Relaxed surfaces of Cu2SnS3 (Cc)

Miller indices refer to the conventional cell with roughly a = 6.7 Å, b = 11.5 Å, c = 6.7 Å, beta = 109.5°. A slab's termination, or an adsorbate's site, needn't be the most stable one. Unless it was free, the lattice is the bulk crystal's, which may come from another functional.

A (001) slab (8 Cu, 12 S and 4 Sn atoms), relaxed in r2SCAN with the first 12 atoms held:
24
Lattice="6.6417 0 0 -3.3209 5.7521 0 0 0 24.5475" pbc="T T F"
S -0.177 0.973 10.278
S 3.346 3.001 10.28
S 0.014 4.711 10.394
Sn 2.116 1.069 11.022
Cu -1.168 2.85 11.131
Cu 2.215 4.813 11.125
S -1.095 2.751 13.418
S 2.024 4.779 13.416
S 2.215 1.041 13.532
Sn -2.325 4.683 14.16
Cu 4.415 0.939 14.263
Cu 1.032 2.902 14.269
S 4.449 1.064 7.226
S 1.137 2.772 7.232
S -2.361 4.801 7.223
Sn -0.028 4.787 7.813
Cu -0.045 0.958 7.935
Cu 3.301 2.887 7.937
S 4.409 0.899 16.556
S 1.084 2.81 16.562
S -2.213 4.697 16.63
Cu 3.278 2.779 16.731
Cu 0.024 4.732 16.713
Sn -0.077 0.985 17.896

A (13-1) slab (16 Cu, 24 S and 8 Sn atoms), relaxed in r2SCAN with the first 24 atoms held:
48
Lattice="7.6653 0 0 1.9456 9.9812 0 0 0 24.6232" pbc="T T F"
S 1.944 2.674 10.282
S 3.957 6.087 10.274
S 7.585 6.199 10.278
S 9.511 9.543 10.301
S 5.883 9.509 10.408
S 5.777 2.818 10.486
Sn 1.845 4.959 11.035
Cu 3.862 1.737 11.127
Cu 7.695 1.707 11.085
Cu 7.745 8.32 11.121
Cu 5.819 5.016 11.154
Sn 3.772 8.413 11.215
S 7.77 1.643 13.408
S 3.733 1.755 13.412
S 5.659 5.099 13.435
S 7.703 8.211 13.416
S 2.031 5.064 13.542
S 3.87 8.355 13.62
Sn 5.659 0.514 14.169
Cu 5.788 7.244 14.219
Cu 1.967 0.572 14.288
Cu 3.893 3.876 14.255
Sn 7.585 3.969 14.349
Cu 1.956 7.274 14.261
S 5.857 0.573 7.225
S 1.814 0.664 7.201
S 3.75 3.98 7.216
S 7.772 3.989 7.22
S 5.789 7.126 7.206
S 1.938 7.26 7.412
Cu 3.81 6.169 7.802
Cu 1.927 2.811 7.936
Cu 7.759 6.171 7.94
Sn 5.711 9.43 7.855
Sn 5.763 2.948 8.028
Cu 2.052 9.372 7.993
S 5.761 7.272 16.522
S 1.997 0.612 16.589
S 5.903 0.595 16.626
S 3.892 3.924 16.556
S 1.96 7.207 16.563
Cu 2.101 9.395 16.709
Cu 2.001 2.81 16.766
Cu 5.78 2.826 16.766
S 7.734 3.937 16.794
Cu 7.676 6.189 16.764
Sn 3.85 6.104 17.893
Sn 5.785 9.452 17.912

A (110) slab (16 Cu, 24 S and 8 Sn atoms), relaxed in r2SCAN with the first 18 atoms held:
48
Lattice="6.6642 0 0 2.2333 13.0946 0 0 0 25.2705" pbc="T T F"
Sn 6.655 6.037 10.735
Sn 7.772 12.584 10.735
S 2.322 5.565 11.544
S 3.439 12.112 11.544
Cu 2.297 1.066 11.673
Cu 3.414 7.613 11.673
S 4.426 0.752 12.456
S 5.543 7.3 12.456
Cu 5.603 2.718 12.635
Cu 6.719 9.266 12.635
S 1.16 2.406 13.138
S 2.277 8.953 13.138
Cu 2.271 4.367 13.532
Cu 3.387 10.915 13.532
S 4.492 4.116 14.067
S 5.609 10.663 14.067
Cu 5.629 6.074 14.395
Cu 6.746 12.621 14.395
S 3.38 5.326 7.53
S 4.674 11.737 7.485
Cu 2.819 12.696 7.881
Cu 3.209 0.506 8.403
Cu 4.549 6.944 8.431
S 5.512 0.653 8.545
S 6.768 7.034 8.568
Cu 7.855 8.756 9.443
Cu 6.7 2.319 9.452
S 3.374 8.532 9.522
S 2.224 2.086 9.589
Sn 3.294 4.286 9.591
Sn 4.417 10.695 9.677
S 5.558 3.802 10.612
S 6.747 10.305 10.559
S 1.1 5.632 15.059
S 2.211 12.189 15.07
Sn 1.063 1.254 15.238
Sn 2.308 7.716 15.223
S 3.447 0.901 15.912
S 4.587 7.28 16.064
Sn 5.623 9.513 16.202
Sn 4.474 3.254 16.333
Cu 1.546 4.296 16.776
Cu 2.705 10.848 16.756
S 7.93 9.1 17.009
S 6.762 2.592 17.07
Cu 5.162 12.443 17.262
S 3.347 4.298 18.058
S 4.506 10.602 18.074

A (010) slab (8 Cu, 12 S and 4 Sn atoms), relaxed in r2SCAN with the first 8 atoms held:
24
Lattice="6.6417 0 0 -2.2409 6.2762 0 0 0 24.1019" pbc="T T F"
Cu -1.106 3.202 11.079
S -1.297 5.493 11.114
S 3.335 2.471 11.181
Sn 0.996 6.237 11.21
S 0.025 2.357 12.892
Cu 6.594 0.07 12.991
Cu 2.153 3.208 13.042
S 2.226 5.495 13.141
S 3.36 2.329 7.133
S -1.057 5.434 7.256
Cu 2.992 0.225 7.743
Cu 5.209 3.372 7.775
Sn 2.134 3.084 9.036
Cu -2.057 6.251 9.048
S 2.296 5.598 9.122
S -0.151 2.276 9.218
S -1.124 5.62 14.83
S 3.189 2.329 14.877
Sn 5.488 3.146 14.874
Cu 3.351 0.026 14.997
Cu 1.928 3.499 16.291
S 0.005 2.481 16.881
S 2.135 5.606 16.863
Sn -2.11 6.144 17.271
